Relaxed crystal structures

CaS (Fm-3m), relaxed in r2SCAN+rVV10:
{"group": "Fm-3m", "cell": {"a": 5.671}, "sites": [["Ca", "4a", 0, 0, 0], ["S", "4b", 0.5, 0.5, 0.5]]}

BaS (Fm-3m), relaxed in r2SCAN+rVV10:
{"group": "Fm-3m", "cell": {"a": 6.395}, "sites": [["Ba", "4a", 0, 0, 0], ["S", "4b", 0.5, 0.5, 0.5]]}
